Relaxed crystal structures

Ag5SbS4 (Cmc21), relaxed in r2SCANh:
{"group": "Cmc2_1", "cell": {"a": 7.794, "b": 12.426, "c": 8.802}, "sites": [["Ag", "4a", 0, 0.1428, 0], ["Ag", "8b", 0.1918, 0.0607, 0.3492], ["Ag", "8b", 0.1858, 0.3783, 0.1612], ["Sb", "4a", 0, 0.328, 0.5635], ["S", "4a", 0, 0.0246, 0.6529], ["S", "4a", 0, 0.4843, 0.9711], ["S", "8b", 0.2309, 0.2667, 0.3982]]}

Na5Ag3S4 (Pccm), relaxed in r2SCAN:
{"group": "Pccm", "cell": {"a": 6.182, "b": 13.637, "c": 6.53}, "sites": [["Ag", "2e", 0, 0, 0.25], ["Ag", "2d", 0.5, 0, 0], ["Ag", "2c", 0, 0.5, 0], ["Na", "2h", 0.5, 0.5, 0.25], ["Na", "4k", 0, 0.2615, 0.25], ["Na", "4l", 0.5, 0.2308, 0.25], ["S", "4q", 0.2217, 0.12, 0], ["S", "4q", 0.7324, 0.6259, 0]]}

Na5Ag3S4 (Pccm), relaxed in r2SCAN:
{"group": "Pccm", "cell": {"a": 6.386, "b": 12.395, "c": 6.802}, "sites": [["Ag", "2e", 0, 0, 0.25], ["Ag", "2d", 0.5, 0, 0], ["Ag", "2c", 0, 0.5, 0], ["Na", "2h", 0.5, 0.5, 0.25], ["Na", "4k", 0, 0.2619, 0.25], ["Na", "4l", 0.5, 0.2287, 0.25], ["S", "4q", 0.2197, 0.1254, 0], ["S", "4q", 0.2705, 0.6336, 0]]}
